Relaxed surfaces of Pd3Cu3Al4Zn2 (P-3m1)

Miller indices refer to the conventional cell with roughly a = 4.2 Å, c = 10.4 Å. A slab's termination, or an adsorbate's site, needn't be the most stable one. Unless it was free, the lattice is the bulk crystal's, which may come from another functional.

A (11-20) slab (20 Al, 15 Cu, 15 Pd and 10 Zn atoms), relaxed in r2SCAN:
60
Lattice="7.3384 0 0 0 10.422 0 0 0 22.7536" pbc="T T F"
Al 6.131 0.847 7.102
Zn 3.628 2.63 7.058
Al 1.229 4.341 7.104
Al 6.11 6.081 7.104
Zn 3.711 7.792 7.058
Al 1.207 9.575 7.102
Pd 3.669 0 7.237
Cu 1.184 1.754 7.197
Pd 6.13 3.477 7.186
Cu 3.669 5.211 7.174
Pd 1.208 6.945 7.186
Cu 6.154 8.668 7.197
Al 2.439 0.878 9.223
Cu 4.888 1.739 9.239
Al 4.899 4.329 9.202
Al 2.44 6.093 9.202
Cu 2.45 8.683 9.239
Al 4.9 9.544 9.223
Zn 7.332 2.605 9.269
Pd 2.452 3.503 9.316
Cu 0 5.211 9.279
Pd 4.886 6.919 9.316
Zn 0.007 7.817 9.269
Pd 0 0 9.383
Pd 3.669 0 11.377
Al 6.084 0.941 11.377
Cu 1.244 1.695 11.377
Zn 3.69 2.583 11.377
Pd 6.085 3.57 11.377
Al 1.216 4.293 11.377
Cu 3.669 5.211 11.377
Al 6.122 6.129 11.377
Pd 1.253 6.852 11.377
Zn 3.649 7.839 11.377
Cu 6.094 8.727 11.377
Al 1.255 9.481 11.377
Pd 0 0 13.371
Pd 2.452 3.503 13.437
Pd 4.886 6.919 13.437
Al 2.439 0.878 13.531
Cu 4.888 1.739 13.514
Zn 7.332 2.605 13.484
Cu 0 5.211 13.474
Zn 0.007 7.817 13.484
Cu 2.45 8.683 13.514
Al 4.9 9.544 13.531
Al 4.899 4.329 13.552
Al 2.44 6.093 13.552
Pd 3.669 0 15.517
Cu 1.184 1.754 15.557
Pd 6.13 3.477 15.568
Al 1.229 4.341 15.65
Cu 3.669 5.211 15.58
Al 6.11 6.081 15.65
Pd 1.208 6.945 15.568
Cu 6.154 8.668 15.557
Al 6.131 0.847 15.651
Zn 3.628 2.63 15.695
Zn 3.711 7.792 15.695
Al 1.207 9.575 15.651

A (01-14) slab (20 Al, 15 Cu, 15 Pd and 10 Zn atoms), relaxed in r2SCAN:
60
Lattice="4.2368 0 0 0 18.0007 0 0 0 22.8902" pbc="T T F"
Zn 0 1.447 7.137
Al 0 7.469 7.134
Al 0 4.495 7.161
Cu 2.118 5.968 7.235
Zn 0 10.557 7.15
Al 0 13.492 7.176
Pd 2.118 15.036 7.248
Al 0 16.521 7.158
Pd 2.118 3.033 7.276
Pd 2.118 8.916 7.275
Cu 2.118 12.073 7.259
Cu 2.118 17.963 7.266
Al 2.118 10.514 9.231
Al 2.118 1.503 9.272
Cu 0 2.99 9.328
Zn 2.118 4.508 9.341
Al 2.118 7.473 9.3
Cu 0 8.994 9.308
Zn 2.118 13.523 9.337
Cu 0 14.997 9.328
Al 2.118 16.465 9.331
Pd 0 6.017 9.366
Pd 0 11.986 9.431
Pd 0 17.991 9.399
Pd 2.118 2.992 11.445
Al 0 4.489 11.438
Zn 0 7.522 11.445
Pd 2.118 9.021 11.354
Al 0 10.461 11.446
Cu 2.118 11.992 11.445
Al 0 13.523 11.444
Zn 0 16.462 11.445
Cu 2.118 17.987 11.428
Al 0 1.494 11.452
Cu 2.118 5.997 11.462
Pd 2.118 14.963 11.537
Zn 2.118 1.475 13.549
Pd 0 5.993 13.491
Pd 0 11.998 13.459
Pd 0 17.967 13.525
Cu 0 2.993 13.562
Al 2.118 4.48 13.618
Al 2.118 7.519 13.56
Cu 0 8.987 13.562
Zn 2.118 10.461 13.553
Cu 0 14.99 13.582
Al 2.118 16.511 13.591
Al 2.118 13.47 13.659
Pd 2.118 2.95 15.614
Cu 2.118 6.021 15.624
Pd 2.118 8.948 15.642
Cu 2.118 11.911 15.631
Pd 2.118 15.068 15.615
Cu 2.118 0.016 15.656
Al 0 1.488 15.729
Al 0 7.463 15.732
Al 0 10.492 15.715
Zn 0 13.427 15.74
Zn 0 4.537 15.753
Al 0 16.515 15.756

A (0001) slab (8 Al, 6 Cu, 6 Pd and 4 Zn atoms), relaxed in r2SCAN with the first 14 atoms held:
24
Lattice="4.2368 0 0 -2.1184 3.6692 0 0 0 34.2367" pbc="T T F"
Zn 0 0 11.449
Pd 0 2.446 12.394
Al 2.118 1.223 13.158
Cu 0 0 14.062
Al 0 2.446 14.965
Pd 2.118 1.223 15.73
Zn 0 0 16.675
Cu 0 2.446 17.562
Al 2.118 1.223 18.371
Pd 0 0 19.273
Al 0 2.446 20.174
Cu 2.118 1.223 20.983
Zn 0 0 21.871
Pd 0 2.446 22.816
Cu 0 2.446 7.471
Al 2.118 1.223 8.019
Pd 0 0 8.688
Al 0 2.446 9.852
Cu 2.118 1.223 10.608
Al 2.118 1.223 23.547
Cu 0 0 24.375
Al 0 2.446 25.512
Pd 2.118 1.223 26.042
Zn 0 0 26.872

A (01-13) slab (20 Al, 15 Cu, 15 Pd and 10 Zn atoms), relaxed in r2SCAN with the first 22 atoms held:
60
Lattice="4.2368 0 0 -2.1184 15.1587 0 0 0 26.7086" pbc="T T F"
Al 2.118 1.508 11.11
Cu 0 2.952 11.364
Zn 2.118 4.451 11.56
Pd 0 5.989 11.715
Al 2.118 7.402 12.001
Cu 0 8.912 12.185
Al 2.118 10.421 12.37
Pd 0 11.835 12.656
Zn 2.118 13.373 12.811
Cu 0 14.871 13.007
Al 0 1.157 13.26
Pd 2.118 2.664 13.447
Al 0 4.172 13.633
Cu 2.118 5.617 13.886
Zn 0 7.115 14.083
Pd 2.118 8.653 14.237
Al 0 10.067 14.523
Cu 2.118 11.576 14.708
Al 0 13.085 14.893
Pd 2.118 14.499 15.179
Zn 2.118 0.878 15.333
Cu 0 2.376 15.53
Cu -0.007 3.773 7.408
Al 2.112 5.16 7.39
Pd -0.007 6.521 7.714
Zn 2.111 8.106 7.719
Cu -0.006 9.566 8.063
Al 2.112 11.002 8.186
Pd -0.007 12.507 8.449
Al 2.113 13.951 8.574
Zn -0.006 1.676 8.848
Cu 2.114 0.213 8.897
Pd 2.111 3.195 9.129
Al -0.005 4.738 9.552
Cu 2.115 6.267 9.72
Al -0.004 7.779 9.846
Pd 2.115 9.183 10.176
Zn -0.003 10.727 10.298
Cu 2.117 12.193 10.525
Al -0.001 13.637 10.723
Pd 0 0.031 10.945
Al 2.118 3.839 15.789
Pd 0 5.313 15.925
Al 2.12 6.838 16.182
Cu 0.001 8.28 16.358
Zn 2.12 9.751 16.597
Pd 0.002 11.301 16.729
Al 2.122 12.713 17.028
Cu 0.004 14.232 17.109
Al 0.009 0.663 17.564
Pd 2.129 2.074 17.651
Zn 0.01 3.594 17.988
Cu 2.128 5.071 18.009
Al 0.01 6.504 18.32
Pd 2.131 7.964 18.444
Al 0.011 9.458 18.697
Cu 2.129 10.91 18.829
Zn 0.011 12.327 19.215
Pd 2.13 13.877 19.183
Al 2.129 0.084 19.384

A (01-13) slab (40 Al, 30 Cu, 30 Pd and 20 Zn atoms), relaxed in r2SCAN:
120
Lattice="8.4736 0 0 -2.1184 15.1587 0 0 0 26.8934" pbc="T T F"
Cu -0.001 3.79 7.46
Al 2.092 5.188 7.452
Al 6.382 5.189 7.451
Pd 4.236 6.568 7.723
Zn 2.121 8.134 7.717
Zn 6.354 8.126 7.71
Pd 0.002 6.57 7.76
Cu -0.002 9.532 8.109
Cu 4.244 9.577 8.077
Al 2.115 10.984 8.181
Al 6.362 10.999 8.228
Pd 0.003 12.493 8.469
Pd 4.237 12.483 8.456
Al 2.121 13.943 8.551
Al 6.356 13.95 8.593
Zn -0.001 1.599 8.764
Cu 2.134 0.211 8.867
Cu 6.342 0.211 8.859
Zn 4.237 1.718 8.859
Pd 2.056 3.178 9.15
Pd 6.417 3.18 9.15
Al 4.236 4.567 9.212
Al 0 4.797 9.619
Cu 2.157 6.265 9.738
Cu 6.316 6.262 9.738
Al 0.003 7.729 9.925
Al 4.233 7.789 9.869
Pd 2.112 9.181 10.207
Pd 6.359 9.16 10.196
Zn -0.011 10.722 10.325
Zn 4.246 10.727 10.324
Cu 2.116 12.173 10.497
Cu 6.357 12.221 10.59
Al 0.003 13.648 10.724
Al 4.236 13.648 10.709
Pd 4.239 0.037 10.914
Pd 0.001 0.02 10.999
Al 2.117 1.484 11.087
Al 6.36 1.483 11.085
Cu 4.24 2.961 11.229
Cu 0 2.88 11.324
Zn 2.086 4.382 11.494
Zn 6.388 4.387 11.497
Pd 4.234 5.855 11.568
Pd 0.001 5.974 11.89
Al 2.152 7.368 12.012
Al 6.319 7.36 12.011
Cu 0.003 8.893 12.206
Cu 4.233 8.935 12.194
Al 2.12 10.443 12.39
Al 6.355 10.407 12.393
Pd -0.03 11.85 12.676
Pd 4.267 11.882 12.672
Zn 2.11 13.354 12.728
Zn 6.363 13.442 12.914
Cu 0.022 14.907 13.026
Cu 4.213 14.894 13.013
Al 4.239 1.222 13.213
Al -0.002 1.168 13.321
Pd 2.118 2.664 13.447
Pd 6.355 2.664 13.447
Al 4.239 4.161 13.573
Al -0.002 4.107 13.681
Cu 2.096 5.58 13.867
Cu 6.379 5.593 13.88
Zn 4.229 7.046 13.979
Zn 0.008 7.134 14.166
Pd 2.148 8.637 14.217
Pd 6.325 8.606 14.221
Al -0.001 10.045 14.503
Al 4.237 10.08 14.5
Cu 2.115 11.595 14.688
Cu 6.359 11.553 14.699
Al -0.034 13.119 14.881
Al 4.273 13.128 14.882
Pd 2.117 14.513 15.003
Pd 6.359 14.633 15.326
Zn 2.15 0.946 15.399
Zn 6.323 0.942 15.397
Cu 4.237 2.449 15.57
Cu -0.003 2.368 15.665
Al 2.12 3.845 15.806
Al 6.351 3.845 15.808
Pd 4.236 5.309 15.895
Pd -0.002 5.292 15.979
Al 2.116 6.839 16.169
Al 6.357 6.84 16.185
Cu 4.235 8.266 16.304
Cu 0.002 8.315 16.397
Zn 2.129 9.765 16.569
Zn 6.346 9.76 16.57
Pd 0.007 11.307 16.687
Pd 4.233 11.327 16.697
Al 6.36 12.698 17.024
Al 2.115 12.759 16.969
Cu -0.039 14.222 17.156
Cu 4.276 14.225 17.156
Al 4.237 0.531 17.274
Al 0 0.762 17.681
Pd 6.294 2.149 17.743
Pd 2.181 2.151 17.743
Zn 0 3.611 18.034
Cu 2.103 5.118 18.027
Cu 6.368 5.118 18.034
Zn 4.238 3.729 18.13
Al -0.002 6.544 18.342
Al 4.236 6.538 18.3
Pd 2.115 7.995 18.425
Pd 6.355 8.004 18.438
Al 0.003 9.503 18.712
Al 4.23 9.488 18.666
Cu 6.348 10.91 18.817
Cu 2.121 10.955 18.784
Pd 2.116 13.917 19.134
Zn -0.003 12.354 19.176
Zn 4.238 12.362 19.184
Pd 6.356 13.919 19.17
Al 2.145 0.141 19.441
Al 6.328 0.14 19.442
Cu 4.237 1.539 19.433
